Relaxed point defects in Al2GaVSiCrO12 (P-1)

Each is one defect in a periodic cell, named by the atoms that it adds and removes. Nearby atoms may have rearranged, and its site needn't be the most stable one. Unless it was free, the lattice is the bulk crystal's, which may come from another functional.

One interstitial Cu atom (Al8Cr4CuGa4O48Si4V4, net moment 1 μB), relaxed in r2SCAN with the lattice free:
73
Lattice="4.9161 7.5206 -0.0032 3.8543 -1.2448 8.4928 17.9498 7.4473 0.0729" pbc="T T T"
O 4.508 3.012 0.516
O 9.617 7.924 0.524
O 16.176 7.83 0.556
O 15.988 10.46 0.563
O 11.201 5.783 0.73
Al 6.514 5.91 0.668
Al 13.175 5.884 0.829
O 4.705 5.729 0.861
O 8.523 5.665 1.177
O 19.972 13.119 1.247
Si 9.89 6.597 1.319
Si 16.459 6.516 1.389
V 4.968 3.55 1.994
O 6.495 4.475 1.994
O 17.904 11.94 2.028
V 16.418 10.959 2.068
O 13.106 7.16 2.181
O 6.537 7.273 2.177
O 13.188 9.897 2.187
O 19.684 9.849 2.33
Ga 8.299 4.237 2.354
Ga 19.715 11.748 2.512
O 5.32 2.154 2.826
O 10.129 4.209 2.92
O 16.799 9.586 2.894
O 10.147 6.824 2.957
O 16.642 6.785 3.044
O 21.555 11.662 3.035
Cr 13.278 8.508 3.099
Cr 19.775 8.462 3.216
O 3.258 0.93 3.905
Al 10.096 8.303 4.049
O 14.686 8.429 3.98
O 8.151 5.24 4.102
Al 16.519 8.248 4.145
O 14.693 5.177 4.181
Al 10.139 5.46 4.345
O 12 8.555 4.3
O 18.558 8.493 4.403
Al 21.515 12.925 4.411
O 11.978 5.177 4.519
O 23.433 12.765 4.611
Cr 6.921 5.258 5.29
Cr 13.374 5.301 5.365
O 10.07 6.94 5.433
O 5.147 2.073 5.462
O 16.567 6.89 5.512
O 16.607 9.557 5.535
O 9.901 4.097 5.579
O 21.313 11.557 5.738
Ga 7.002 1.965 5.995
O 7.013 3.877 6.173
Ga 18.387 9.536 6.154
O 20.148 6.45 6.33
O 13.672 6.563 6.343
V 10.289 2.736 6.445
O 13.615 3.897 6.447
O 8.779 1.808 6.475
O 20.186 9.249 6.514
V 21.769 10.077 6.555
Si 10.248 7.228 7.094
O 6.716 0.621 7.242
Si 16.743 7.208 7.153
Cu 15.255 4.652 7.262
O 18.16 8.047 7.323
O 15.476 8.051 7.648
O 21.982 8.052 7.572
Al 20.148 7.818 7.821
Al 13.634 7.91 7.781
O 10.724 3.299 7.92
O 16.862 5.753 7.874
O 10.464 5.916 7.936
O 22.207 10.73 7.999
